Relaxed point defects in Ca4Ta6O19 (I23)

Each is one defect in a periodic cell, named by the atoms that it adds and removes. Nearby atoms may have rearranged, and its site needn't be the most stable one. Unless it was free, the lattice is the bulk crystal's, which may come from another functional.

Ta in place of one O atom (Ca16O75Ta25, charge +5), relaxed in r2SCAN:
116
Lattice="-9.2567 -9.2567 0 -9.2567 0 -9.2567 0 -9.2567 -9.2567" pbc="T T T"
O -13.111 -13.744 -17.696
Ca -10.376 -10.678 -16.92
Ca -15.956 -15.956 -15.958
O -9.372 -12.034 -15.339
Ca -15.089 -12.345 -15.209
Ca -12.345 -15.209 -15.09
O -9.241 -9.333 -15.104
O -8.883 -6.403 -15.15
O -7.239 -10.969 -14.116
O -11.155 -7.743 -14.141
O -14.027 -14.027 -14.026
O -13.835 -10.592 -14.001
Ta -12.286 -9.375 -14.001
Ta -9.236 -7.813 -13.88
O -10.591 -14.001 -13.836
Ta -9.206 -10.891 -13.753
Ta -6.158 -9.45 -13.759
O -17.693 -13.112 -13.742
O -11.191 -10.935 -13.688
O -7.15 -7.728 -13.696
O -13.743 -17.694 -13.113
Ca -12.634 -12.636 -12.637
O -9.133 -9.307 -12.524
Ca -15.208 -15.09 -12.345
Ta -9.373 -14.001 -12.287
O -9.484 -6.571 -12.293
Ta -9.528 -4.661 -12.264
O -9.041 -12.015 -12.225
O -15.339 -9.373 -12.034
O -12.223 -9.041 -12.015
O -6.263 -9.711 -11.839
O -2.6 -9.326 -11.714
O -7.789 -4.686 -11.321
O -7.744 -14.14 -11.155
O -10.934 -13.688 -11.192
O -11.054 -4.098 -11.208
O -4.098 -11.208 -11.054
Ta -4.575 -9.09 -10.999
O -14.118 -7.241 -10.97
O -13.686 -11.192 -10.936
Ta -13.752 -9.207 -10.892
O -4.801 -7.227 -10.829
Ca -16.92 -10.375 -10.677
O -13.999 -13.836 -10.592
Ca -10.452 -7.958 -10.553
Ca -7.959 -10.553 -10.455
Ca -10.678 -16.918 -10.377
O -11.838 -6.264 -9.711
O -6.57 -12.293 -9.486
Ta -4.661 -12.268 -9.532
Ta -13.757 -6.159 -9.45
O -6.713 -2.952 -9.489
O -12.033 -15.338 -9.373
Ta -14 -12.286 -9.377
O -5.776 -9.439 -9.425
O -3.328 -9.096 -9.375
O -9.425 -5.775 -9.445
Ta -7.854 -4.57 -9.35
O -15.103 -9.244 -9.334
O -12.525 -9.132 -9.308
O -11.711 -2.6 -9.326
O -9.332 -15.103 -9.242
Ta -7.813 -13.879 -9.235
Ta -10.892 -13.752 -9.207
O -9.174 -9.175 -9.174
O -6.717 -6.197 -9.215
O -9.307 -12.524 -9.135
Ta -4.745 -6.104 -9.144
Ta -10.998 -4.575 -9.09
O -9.373 -3.329 -9.091
O -12.015 -12.224 -9.041
O -6.402 -15.149 -8.885
Ca -10.552 -10.454 -7.957
O -4.784 -4.554 -8.007
Ta -4.569 -9.353 -7.855
Ca -7.888 -7.894 -7.892
O -4.687 -11.322 -7.793
Ta -13.879 -9.236 -7.813
O -14.138 -11.156 -7.744
O -4.582 -7.334 -7.691
O -13.697 -7.151 -7.728
O -7.689 -4.584 -7.332
O -10.969 -14.114 -7.24
O -7.728 -13.696 -7.151
O -10.827 -4.805 -7.227
O -2.95 -9.488 -6.714
O -6.195 -9.217 -6.718
O -12.292 -9.484 -6.572
O -15.151 -8.886 -6.404
O -9.709 -11.839 -6.263
Ta -9.45 -13.759 -6.157
O -9.213 -6.718 -6.197
Ta -9.144 -4.745 -6.104
Ca -5.914 -3.38 -6.13
Ca -3.381 -6.13 -5.917
O -9.443 -9.425 -5.775
O -7.226 -10.829 -4.804
O -4.554 -8.007 -4.784
O -4.822 -4.823 -4.823
Ta -12.266 -9.529 -4.661
Ta -6.104 -9.144 -4.745
O -11.321 -7.791 -4.688
O -4.578 -1.491 -4.729
Ta -9.088 -10.999 -4.574
Ta -9.351 -7.855 -4.571
O -7.331 -7.689 -4.586
O -8.006 -4.785 -4.554
O -1.49 -4.728 -4.578
O -11.208 -11.054 -4.099
Ca -3.578 -3.581 -3.581
Ca -6.128 -5.915 -3.381
O -9.087 -9.373 -3.33
O -9.488 -6.714 -2.953
O -9.328 -11.712 -2.6
Ta -1.791 -1.789 -1.789
O -4.727 -4.58 -1.493

Ta in place of one Ca atom (Ca15O76Ta25, charge +3), loosely relaxed in r2SCAN:
116
Lattice="-9.2567 -9.2567 0 -9.2567 0 -9.2567 0 -9.2567 -9.2567" pbc="T T T"
O -18.24 -18.146 -18.165
O -15.983 -15.832 -18.183
O -14.637 -13.856 -17.641
Ta -17.305 -16.836 -17.206
Ca -10.465 -10.507 -16.99
O -15.864 -17.875 -16.165
O -8.903 -6.791 -15.639
O -9.479 -11.941 -15.428
Ca -15.082 -12.478 -15.19
Ca -12.582 -15.297 -15.079
O -9.43 -9.305 -15.101
O -13.911 -17.249 -14.263
O -7.308 -10.736 -14.27
O -11.237 -7.624 -14.15
Ta -6.238 -9.138 -14.041
O -13.864 -13.865 -13.882
O -13.872 -10.54 -13.934
Ta -12.34 -9.261 -13.94
O -17.296 -14.122 -13.804
O -10.487 -13.867 -13.767
Ta -9.269 -10.86 -13.834
Ta -9.304 -7.76 -13.814
O -7.332 -7.593 -13.684
O -11.232 -10.854 -13.606
Ca -15.287 -15.074 -12.609
O -9.193 -9.259 -12.578
Ca -12.502 -12.666 -12.502
O -8.918 -11.928 -12.251
Ta -9.14 -13.932 -12.212
O -9.552 -6.677 -12.198
Ta -9.276 -4.717 -12.229
O -6.17 -9.353 -12.103
O -3.103 -8.987 -12.086
O -15.469 -9.531 -11.96
O -12.282 -8.975 -11.957
O -7.675 -4.834 -11.158
O -10.69 -13.683 -11.074
O -10.841 -4.414 -11.135
O -7.66 -14.245 -11.015
O -4.444 -11.186 -11.035
Ta -13.877 -9.276 -10.904
Ta -4.621 -9.177 -10.927
O -14.224 -7.242 -10.932
O -4.82 -7.207 -10.909
O -13.521 -11.189 -10.763
Ca -10.659 -17.19 -10.657
Ca -7.912 -10.359 -10.642
O -13.77 -13.809 -10.523
Ca -17.017 -10.533 -10.467
Ca -10.638 -7.923 -10.434
O -6.71 -12.131 -9.654
O -11.826 -15.49 -9.453
Ta -4.732 -12.233 -9.468
O -5.899 -9.258 -9.379
O -3.315 -9.243 -9.387
Ta -13.866 -6.157 -9.432
O -11.964 -6.133 -9.433
O -6.546 -3.042 -9.442
O -15.151 -9.316 -9.347
O -12.674 -8.974 -9.301
Ta -4.56 -6.112 -9.321
O -9.243 -9.21 -9.214
O -9.244 -5.862 -9.172
Ta -7.693 -4.612 -9.156
O -9.282 -3.252 -9.158
Ta -10.721 -13.884 -9.109
Ta -13.825 -12.286 -9.149
Ta -10.778 -4.538 -9.148
Ta -7.471 -13.834 -9.043
O -9.144 -12.746 -8.998
O -6.54 -6.152 -9.033
O -12.073 -3.126 -8.968
O -9.085 -15.294 -8.914
O -11.815 -12.319 -8.894
Ca -7.924 -7.878 -7.963
O -4.578 -4.595 -7.953
O -4.86 -11.237 -7.784
Ca -10.409 -10.547 -7.827
Ta -4.614 -9.257 -7.828
Ta -13.922 -9.056 -7.805
O -4.412 -7.304 -7.751
O -14.123 -11.072 -7.674
O -13.694 -7.115 -7.695
O -10.845 -14.252 -7.159
O -10.868 -4.852 -7.193
O -7.673 -4.398 -7.207
O -7.593 -13.71 -7.102
O -12.259 -9.42 -6.764
O -3.041 -9.492 -6.661
O -6.198 -9.076 -6.675
O -9.051 -6.619 -6.188
Ta -9.285 -13.858 -6.079
O -9.444 -11.974 -6.135
Ta -9.271 -4.664 -6.064
Ca -3.423 -5.992 -5.97
Ca -5.889 -3.248 -5.92
O -9.291 -9.308 -5.849
O -11.252 -7.711 -4.856
O -4.715 -1.239 -4.885
O -7.299 -10.867 -4.847
Ta -12.368 -9.363 -4.812
Ta -6.177 -9.263 -4.716
O -4.632 -7.984 -4.677
O -4.647 -4.637 -4.668
Ta -9.306 -7.748 -4.629
O -1.293 -4.663 -4.552
O -11.257 -10.905 -4.474
Ta -9.247 -10.821 -4.487
O -7.922 -4.704 -4.537
O -7.315 -7.727 -4.43
Ca -5.994 -5.938 -3.441
O -9.304 -9.294 -3.253
Ca -3.27 -3.49 -3.332
O -9.016 -11.967 -2.973
O -9.484 -6.646 -3.004
O -4.56 -4.592 -1.433

One interstitial H atom (Ca16HO76Ta24, charge +1), loosely relaxed in r2SCAN:
117
Lattice="-9.2567 -9.2567 0 -9.2567 0 -9.2567 0 -9.2567 -9.2567" pbc="T T T"
O -13.88 -13.912 -17.215
Ca -10.661 -10.621 -17.181
Ca -17.176 -17.122 -17.149
O -9.468 -11.917 -15.496
O -9.005 -6.604 -15.458
Ca -12.631 -15.248 -15.261
Ca -15.15 -12.62 -15.151
O -9.234 -9.248 -15.161
O -7.251 -10.846 -14.08
O -11.209 -7.652 -14.099
O -13.85 -17.244 -13.907
O -17.212 -13.888 -13.861
O -10.526 -13.86 -13.855
Ta -9.205 -10.789 -13.933
O -13.856 -10.556 -13.879
Ta -12.309 -9.252 -13.899
Ta -6.135 -9.217 -13.852
O -13.816 -13.952 -13.819
Ta -9.242 -7.706 -13.837
O -11.195 -10.833 -13.685
O -7.257 -7.637 -13.65
Ca -12.517 -12.51 -12.635
O -9.225 -9.252 -12.599
Ca -15.254 -15.138 -12.52
Ta -9.162 -13.83 -12.307
O -9.06 -11.889 -12.272
O -9.464 -6.601 -12.26
Ta -9.258 -4.611 -12.314
O -15.458 -9.506 -11.909
O -6.181 -9.462 -11.895
O -3.06 -9.073 -11.938
O -12.259 -9.043 -11.911
Ca -11.698 -16.068 -11.702
O -7.613 -14.115 -11.201
O -10.861 -13.833 -11.244
O -7.675 -4.829 -11.2
O -10.862 -4.417 -11.217
O -13.651 -11.252 -10.876
O -4.414 -11.274 -10.862
O -14.1 -7.301 -10.863
O -4.676 -7.273 -10.864
Ta -13.837 -9.269 -10.805
Ta -4.575 -9.316 -10.765
Ca -17.153 -10.596 -10.654
Ca -7.958 -10.549 -10.57
Ca -10.551 -7.958 -10.555
O -13.909 -13.918 -10.528
H -9.754 -18.024 -9.747
O -6.587 -12.251 -9.459
O -11.911 -6.254 -9.471
O -6.595 -3.021 -9.468
O -11.937 -15.446 -9.442
O -9.242 -12.598 -9.341
Ta -13.856 -12.376 -9.299
O -15.158 -9.269 -9.263
O -12.597 -9.287 -9.261
O -9.255 -9.257 -9.257
Ta -13.899 -6.204 -9.262
Ta -10.765 -13.929 -9.202
Ta -7.684 -13.848 -9.211
Ta -4.615 -12.364 -9.236
O -3.38 -9.417 -9.202
O -5.909 -9.17 -9.243
Ta -4.679 -6.21 -9.166
O -9.26 -5.917 -9.229
Ta -10.805 -4.675 -9.25
Ta -7.723 -4.588 -9.211
O -9.263 -3.355 -9.248
O -9.191 -0.07 -9.188
O -9.202 -15.128 -9.103
O -11.896 -12.327 -9.056
O -6.621 -6.245 -9.062
O -6.599 -15.484 -9.031
O -11.909 -3.058 -9.012
Ca -10.567 -10.556 -7.968
Ca -7.965 -7.946 -7.957
O -4.642 -4.648 -7.961
O -14.078 -11.26 -7.67
Ta -13.926 -9.306 -7.721
Ta -4.668 -9.304 -7.682
O -13.683 -7.316 -7.678
O -4.872 -11.265 -7.617
O -4.395 -7.314 -7.616
O -7.615 -13.636 -7.251
O -10.874 -4.862 -7.264
O -7.669 -4.433 -7.257
O -10.86 -14.096 -7.243
O -12.268 -9.452 -6.623
O -3.03 -9.479 -6.598
O -6.261 -9.058 -6.587
O -15.49 -9.048 -6.593
O -9.458 -11.926 -6.265
Ta -9.233 -13.902 -6.154
O -9.052 -6.616 -6.186
Ta -9.298 -4.658 -6.141
O -9.336 -9.269 -5.917
Ca -3.304 -5.929 -5.915
Ca -5.929 -3.329 -5.932
O -7.247 -10.897 -4.876
Ta -9.207 -10.828 -4.673
Ta -12.302 -9.348 -4.681
O -11.239 -7.65 -4.68
Ta -6.148 -9.279 -4.61
O -4.617 -7.996 -4.626
Ta -9.197 -7.746 -4.581
O -7.959 -4.611 -4.611
O -4.621 -4.634 -4.625
O -1.257 -4.633 -4.62
O -4.605 -1.297 -4.642
O -11.197 -10.898 -4.399
O -7.238 -7.651 -4.418
O -9.099 -9.31 -3.387
Ca -5.91 -5.95 -3.328
Ca -3.326 -3.341 -3.31
O -9.437 -6.573 -3.067
O -9.032 -11.913 -3.033
O -4.629 -4.641 -1.261

One interstitial H atom (Ca16HO76Ta24, charge -1), relaxed in r2SCAN:
117
Lattice="-9.2567 -9.2567 0 -9.2567 0 -9.2567 0 -9.2567 -9.2567" pbc="T T T"
O -13.923 -13.887 -17.271
Ca -17.244 -17.193 -17.215
Ca -10.582 -10.557 -17.248
O -9.482 -11.895 -15.5
O -9.039 -6.603 -15.469
Ca -15.253 -12.516 -15.261
O -9.236 -9.256 -15.156
Ca -12.546 -15.202 -14.904
O -7.276 -10.863 -14.122
O -11.215 -7.682 -14.097
O -14.025 -13.744 -14.028
O -13.876 -17.265 -13.923
O -17.271 -13.852 -13.884
O -10.506 -13.846 -13.878
Ta -9.255 -10.809 -13.887
O -13.881 -10.501 -13.923
Ta -12.32 -9.291 -13.876
Ta -6.177 -9.265 -13.903
Ta -9.235 -7.713 -13.869
O -7.265 -7.665 -13.656
O -11.218 -10.875 -13.646
Ca -14.905 -15.222 -12.571
H -12.59 -15.181 -12.591
Ca -12.567 -12.866 -12.551
O -9.247 -9.264 -12.596
Ta -9.202 -13.879 -12.341
O -8.986 -11.902 -12.283
O -9.47 -6.61 -12.275
Ta -9.22 -4.639 -12.322
O -15.467 -9.474 -11.911
O -6.218 -9.49 -11.92
O -3.053 -9.056 -11.916
O -12.272 -9.038 -11.904
O -7.644 -14.122 -11.207
O -10.753 -13.647 -11.185
O -7.637 -4.866 -11.22
O -10.833 -4.42 -11.22
O -4.403 -11.259 -10.885
O -13.654 -11.246 -10.851
Ta -13.866 -9.273 -10.801
Ta -4.636 -9.28 -10.798
O -14.097 -7.296 -10.831
O -4.872 -7.329 -10.754
Ca -10.614 -17.154 -10.614
Ca -7.936 -10.558 -10.554
Ca -17.215 -10.525 -10.583
Ca -10.554 -7.953 -10.559
O -13.925 -13.894 -10.507
O -11.918 -15.458 -9.457
O -6.607 -12.294 -9.477
O -11.905 -6.241 -9.473
O -6.62 -3.015 -9.481
O -9.287 -18.484 -9.289
Ta -4.63 -12.362 -9.293
Ta -13.906 -12.335 -9.256
O -15.154 -9.274 -9.258
O -9.254 -9.26 -9.254
O -3.343 -9.299 -9.251
O -9.251 -5.919 -9.252
Ta -7.708 -4.629 -9.256
O -9.25 -15.171 -9.217
Ta -10.799 -13.877 -9.233
Ta -7.707 -13.899 -9.219
O -9.247 -12.599 -9.191
O -12.595 -9.267 -9.25
O -5.914 -9.323 -9.246
Ta -13.876 -6.193 -9.218
Ta -4.636 -6.174 -9.203
Ta -10.803 -4.646 -9.24
O -9.259 -3.359 -9.24
O -6.605 -15.507 -9.026
O -11.921 -12.297 -9.026
O -6.614 -6.232 -8.985
O -11.912 -3.047 -9.044
Ca -10.553 -10.579 -7.957
Ca -7.953 -7.966 -7.935
O -4.649 -4.621 -7.944
O -4.82 -11.251 -7.674
O -14.121 -11.239 -7.654
Ta -13.885 -9.261 -7.705
Ta -4.615 -9.297 -7.705
O -13.647 -7.296 -7.638
O -4.393 -7.308 -7.645
O -10.883 -14.112 -7.255
O -7.672 -13.689 -7.265
O -10.85 -4.859 -7.269
O -7.653 -4.389 -7.278
O -12.282 -9.529 -6.612
O -3.006 -9.486 -6.605
O -15.498 -9.037 -6.618
O -6.219 -9.043 -6.606
Ta -9.288 -13.886 -6.153
O -9.477 -11.909 -6.221
O -9.023 -6.594 -6.219
Ta -9.253 -4.61 -6.18
O -9.187 -9.268 -5.917
Ca -3.313 -5.976 -5.889
Ca -5.917 -3.341 -5.921
O -11.181 -7.762 -4.871
O -7.263 -10.845 -4.824
Ta -9.218 -10.809 -4.618
Ta -12.339 -9.308 -4.635
Ta -6.15 -9.231 -4.627
O -4.606 -7.956 -4.616
Ta -9.228 -7.716 -4.638
O -7.943 -4.61 -4.638
O -4.611 -4.647 -4.614
O -1.301 -4.642 -4.608
O -4.636 -1.315 -4.648
O -11.206 -10.868 -4.391
O -7.251 -7.631 -4.406
O -9.211 -9.265 -3.345
Ca -5.887 -5.944 -3.283
Ca -3.281 -3.369 -3.318
O -9.454 -6.598 -3.057
O -9.027 -11.911 -3.009
O -4.615 -4.651 -1.303

Zr in place of one Ta atom (Ca16O76Ta23Zr, charge +1), loosely relaxed in r2SCAN:
116
Lattice="-9.2567 -9.2567 0 -9.2567 0 -9.2567 0 -9.2567 -9.2567" pbc="T T T"
O -15.914 -15.671 -18.261
O -14.377 -13.772 -17.389
Ca -17.139 -17.358 -17.172
Ca -10.571 -10.596 -17.193
O -9.013 -6.654 -15.504
O -9.471 -11.971 -15.432
Ca -15.078 -12.51 -15.232
O -9.233 -9.297 -15.152
Ca -12.523 -15.225 -15.083
O -7.26 -10.885 -14.1
O -11.209 -7.676 -14.11
O -13.868 -17.25 -13.883
O -13.906 -13.88 -13.901
O -10.708 -13.923 -13.921
O -13.878 -10.564 -13.882
Ta -6.158 -9.286 -13.898
Ta -12.325 -9.241 -13.866
Ta -9.227 -7.756 -13.902
O -17.274 -14.043 -13.797
Ta -9.244 -10.853 -13.845
O -7.271 -7.685 -13.667
O -11.22 -10.84 -13.64
Ca -15.239 -15.184 -12.636
Ca -12.72 -12.494 -12.577
O -9.191 -9.312 -12.594
Ta -9.556 -13.959 -12.422
O -9.004 -12.023 -12.307
Ta -9.303 -4.74 -12.285
O -9.507 -6.686 -12.248
O -15.487 -9.49 -11.911
O -6.182 -9.461 -11.915
O -12.295 -9.027 -11.902
O -2.993 -8.975 -11.926
O -10.995 -13.498 -11.23
O -7.665 -4.865 -11.211
O -10.886 -4.441 -11.198
O -4.294 -11.187 -10.959
O -14.115 -7.242 -10.898
O -4.773 -7.221 -10.888
O -8.245 -14.429 -10.835
O -13.652 -11.184 -10.804
Ta -13.911 -9.221 -10.8
Ta -4.597 -9.194 -10.822
Ca -8.018 -10.455 -10.663
Ca -10.55 -17.234 -10.57
Ca -17.246 -10.597 -10.563
O -13.832 -13.815 -10.542
Ca -10.65 -7.93 -10.463
O -9.125 -15.074 -9.791
O -6.601 -11.987 -9.657
O -11.794 -15.396 -9.482
Ta -4.667 -12.226 -9.383
O -12.01 -6.139 -9.43
O -6.607 -3.037 -9.449
Ta -10.776 -13.63 -9.255
O -3.303 -9.26 -9.279
O -12.591 -9.12 -9.268
O -5.86 -9.148 -9.279
Ta -14.018 -6.169 -9.274
Ta -4.482 -6.11 -9.316
Ta -7.703 -4.665 -9.268
Ta -13.918 -12.285 -9.22
O -15.138 -9.22 -9.241
O -9.242 -9.199 -9.245
O -9.242 -5.937 -9.243
Ta -10.812 -4.642 -9.206
O -9.264 -3.356 -9.217
O -9.267 -0.041 -9.241
O -9.226 -12.557 -9.115
Zr -7.39 -13.719 -9.022
O -11.887 -12.139 -8.973
O -6.509 -6.158 -9.036
O -11.978 -3.117 -8.987
Ca -7.852 -7.921 -8.028
O -4.518 -4.578 -7.978
Ca -10.431 -10.497 -7.843
O -14.094 -11.166 -7.66
O -4.814 -11.186 -7.739
Ta -13.81 -9.166 -7.704
Ta -4.585 -9.201 -7.728
O -4.348 -7.245 -7.693
O -13.661 -7.193 -7.614
O -10.721 -14.208 -7.372
O -10.816 -4.891 -7.246
O -7.619 -4.423 -7.248
O -7.633 -13.557 -7.07
O -12.252 -9.485 -6.614
O -3.026 -9.468 -6.59
O -15.44 -9.04 -6.598
O -6.186 -9.047 -6.604
O -8.997 -6.646 -6.249
Ta -9.182 -4.67 -6.189
Ta -9.25 -13.928 -6.1
O -9.545 -11.968 -6.137
Ca -3.257 -5.925 -6.015
Ca -5.828 -3.258 -5.953
O -9.266 -9.324 -5.908
O -11.215 -7.709 -4.925
O -7.282 -10.898 -4.849
Ta -9.239 -7.781 -4.682
O -4.591 -4.661 -4.696
O -4.616 -1.309 -4.669
Ta -9.262 -10.865 -4.558
Ta -12.331 -9.267 -4.62
Ta -6.178 -9.314 -4.64
O -4.638 -7.986 -4.599
O -1.324 -4.68 -4.601
O -8.084 -4.737 -4.527
O -11.239 -10.867 -4.363
O -7.284 -7.703 -4.409
Ca -5.807 -6.08 -3.47
Ca -3.279 -3.361 -3.386
O -9.228 -9.295 -3.332
O -9.646 -6.654 -3.115
O -9.046 -11.986 -3.011
O -4.853 -4.615 -1.32

Zr in place of one Ta atom (Ca32O152Ta47Zr, charge -1), relaxed in r2SCAN:
232
Lattice="9.2567 9.2567 -9.2567 9.2567 9.2567 9.2567 9.2567 -9.2567 -9.2567" pbc="T T T"
Ca 19.783 1.288 -17.193
O 18.722 2.649 -15.483
O 18.508 0.004 -15.163
O 16.532 1.607 -14.113
Ta 15.428 0.009 -13.891
Ta 18.506 1.556 -13.88
O 17.228 4.631 -13.872
O 19.783 4.6 -13.853
O 16.532 -1.594 -13.67
Ca 21.817 3.331 -12.582
O 18.279 2.644 -12.271
Ta 18.495 4.626 -12.334
O 12.292 -0.223 -11.908
O 15.489 0.238 -11.918
O 20.104 4.401 -11.226
O 16.892 4.853 -11.228
O 14.154 -1.971 -10.886
O 13.67 1.979 -10.864
O 14.11 7.277 -10.864
O 23.364 7.283 -10.854
Ta 13.895 -0.002 -10.805
Ca 17.203 1.301 -10.552
O 13.763 -4.642 -10.519
O 13.877 4.629 -10.534
O 23.134 4.629 -10.535
O 11.915 -2.85 -9.507
O 15.855 3.025 -9.481
O 11.903 6.233 -9.478
O 21.16 6.231 -9.481
Zr 10.887 -4.627 -9.256
Ta 13.817 -3.058 -9.287
O 12.629 0.026 -9.257
O 15.181 0.004 -9.258
Ta 13.881 3.077 -9.258
O 18.505 3.351 -9.255
Ta 10.802 4.629 -9.257
Ta 16.955 4.628 -9.257
Ta 20.054 4.629 -9.256
O 18.505 5.906 -9.258
Ta 13.881 6.183 -9.259
Ta 23.133 6.178 -9.257
O 12.629 9.239 -9.26
O 21.857 9.253 -9.258
O 11.917 -6.403 -9.008
O 11.904 3.026 -9.036
O 21.16 3.026 -9.031
O 15.856 6.233 -9.035
O 13.761 -4.609 -7.997
O 13.88 4.631 -7.981
O 23.138 4.628 -7.98
Ca 26.449 7.946 -7.958
Ca 17.201 7.955 -7.964
Ca 10.559 1.299 -7.949
O 13.7 -1.965 -7.65
Ta 13.899 0.001 -7.708
O 14.111 1.984 -7.652
O 13.67 7.282 -7.654
O 22.915 7.281 -7.656
Ta 13.896 9.263 -7.712
Ta 23.13 9.262 -7.708
O 7.661 -4.847 -7.275
O 7.656 4.404 -7.284
O 16.891 4.404 -7.286
O 10.856 4.851 -7.282
O 20.104 4.856 -7.287
O 10.876 -4.384 -7.196
O 15.5 -0.208 -6.6
O 12.293 0.216 -6.605
O 15.489 9.021 -6.597
O 24.735 9.039 -6.608
O 12.293 9.482 -6.609
O 21.527 9.473 -6.604
Ta 9.274 -4.626 -6.179
O 9.016 -2.651 -6.209
O 9.48 2.652 -6.228
O 18.734 2.654 -6.238
Ta 9.257 4.627 -6.177
Ta 18.495 4.631 -6.179
O 9.028 6.603 -6.23
O 18.278 6.612 -6.244
O 18.723 11.907 -6.225
Ca 12.605 -3.322 -5.944
O 9.271 -0.002 -5.903
Ca 15.189 3.325 -5.927
Ca 12.582 5.937 -5.936
Ca 21.821 5.924 -5.934
O 18.508 9.257 -5.906
Ca 15.197 12.572 -5.906
O 7.285 1.594 -4.862
O 16.54 1.6 -4.856
O 11.228 7.66 -4.858
O 11.236 -1.607 -4.847
O 20.484 7.653 -4.85
O 16.531 10.851 -4.84
O 19.783 4.655 -4.66
Ta 9.26 -1.552 -4.622
O 13.891 -1.279 -4.633
Ta 6.181 -0.006 -4.636
Ta 12.34 -0.005 -4.63
Ta 15.438 0.006 -4.623
O 4.634 1.277 -4.628
O 13.887 1.277 -4.622
Ta 9.26 1.543 -4.628
Ta 18.517 1.552 -4.637
O 7.971 4.629 -4.635
O 10.529 4.631 -4.628
O 13.878 4.63 -4.624
O 17.23 4.626 -4.642
Ta 9.252 7.712 -4.633
Ta 18.506 7.701 -4.636
O 13.877 7.976 -4.628
O 23.14 7.98 -4.635
Ta 15.428 9.248 -4.624
Ta 12.332 9.26 -4.633
Ta 21.589 9.252 -4.627
O 13.883 10.533 -4.624
O 23.134 10.537 -4.632
Ta 18.509 10.802 -4.626
O 13.887 13.881 -4.614
O 17.228 13.885 -4.624
O 7.283 -1.6 -4.4
O 16.54 -1.597 -4.4
O 11.236 1.598 -4.406
O 16.532 7.65 -4.401
O 11.227 10.86 -4.412
O 20.486 10.854 -4.406
Ca 5.939 5.939 -3.351
O 9.256 9.257 -3.352
O 18.512 9.253 -3.353
Ca 5.931 -3.326 -3.332
Ca 15.19 -3.32 -3.319
O 9.262 0.002 -3.344
Ca 3.344 3.32 -3.318
Ca 12.573 3.33 -3.317
Ca 15.198 5.918 -3.312
Ca 21.835 12.575 -3.324
Ta 9.244 4.63 -3.078
Ta 18.533 4.626 -3.077
Ta 18.514 13.887 -3.082
O 9.477 -2.654 -3.02
O 18.279 2.649 -3.048
O 9.028 2.653 -3.032
O 9.469 6.607 -3.034
O 18.721 6.608 -3.034
O 18.289 11.911 -3.027
O 3.036 -0.216 -2.655
O 12.289 -0.229 -2.654
O 6.242 0.212 -2.66
O 12.27 9.039 -2.657
O 15.49 0.232 -2.647
O 15.478 9.473 -2.65
O 20.134 4.387 -2.06
O 10.844 4.41 -1.98
O 16.92 4.845 -1.983
O 7.641 4.854 -1.986
O 20.114 13.665 -1.976
O 16.913 14.108 -1.976
Ta 4.641 0.004 -1.552
O 4.442 1.969 -1.61
O 13.643 1.973 -1.597
O 14.085 7.281 -1.607
Ta 13.872 9.252 -1.551
O 13.655 11.232 -1.602
Ta 13.889 0.007 -1.548
Ca 10.559 -1.299 -1.308
Ca 7.938 1.325 -1.291
Ca 17.22 1.354 -1.279
O 13.852 4.629 -1.285
Ca 10.553 7.94 -1.302
Ca 19.782 7.969 -1.327
Ca 17.194 10.566 -1.303
O 15.827 3.046 -0.223
O 6.57 3.054 -0.224
O 11.892 6.228 -0.217
O 15.855 12.287 -0.225
O 5.924 -0.001 -0.001
O 9.251 0.006 -0.004
O 15.158 0.005 0.004
Ta 4.561 3.063 0.026
Ta 13.885 3.089 0.001
O 9.24 3.349 -0.002
O 18.48 3.315 -0.028
Ta 7.676 4.629 -0.001
Ta 10.792 4.628 0
Ta 17.029 4.628 0
O 9.24 5.908 0.003
O 18.478 5.942 0.029
Ta 13.884 6.168 -0.002
O 9.251 9.248 0.003
O 12.599 9.261 -0.002
O 15.157 9.253 -0.006
O 18.496 9.27 0.004
Ta 13.877 12.336 -0.002
O 18.511 12.607 -0.003
Ta 16.962 13.884 -0.001
O 18.51 15.163 0.001
O 18.496 18.497 -0.006
O 11.892 3.029 0.219
O 6.569 6.203 0.22
O 15.827 6.21 0.219
O 15.855 15.482 0.221
Ca 10.552 1.316 1.3
O 13.856 4.628 1.286
Ca 7.936 7.931 1.288
Ca 17.219 7.901 1.276
Ca 10.557 10.555 1.305
Ta 13.889 9.25 1.545
O 4.899 1.974 1.626
O 14.086 1.976 1.607
O 13.646 7.283 1.597
O 14.108 11.23 1.595
O 7.638 4.405 1.985
O 10.844 4.847 1.98
O 15.49 9.023 2.645
O 12.288 9.484 2.65
O 9.026 6.603 3.028
Ta 9.242 4.627 3.076
Ca 15.197 3.338 3.31
Ca 12.575 5.925 3.314
O 9.26 9.254 3.341
Ca 15.191 12.575 3.315
O 11.235 7.657 4.401
O 10.528 4.627 4.626
O 13.877 4.623 4.625
Ta 9.259 7.713 4.624
O 13.886 7.978 4.621
Ta 12.34 9.26 4.626
O 13.888 13.884 4.613
O 11.236 10.862 4.842
O 9.271 9.258 5.899
O 9.48 6.605 6.226
Ca 10.559 7.957 7.944
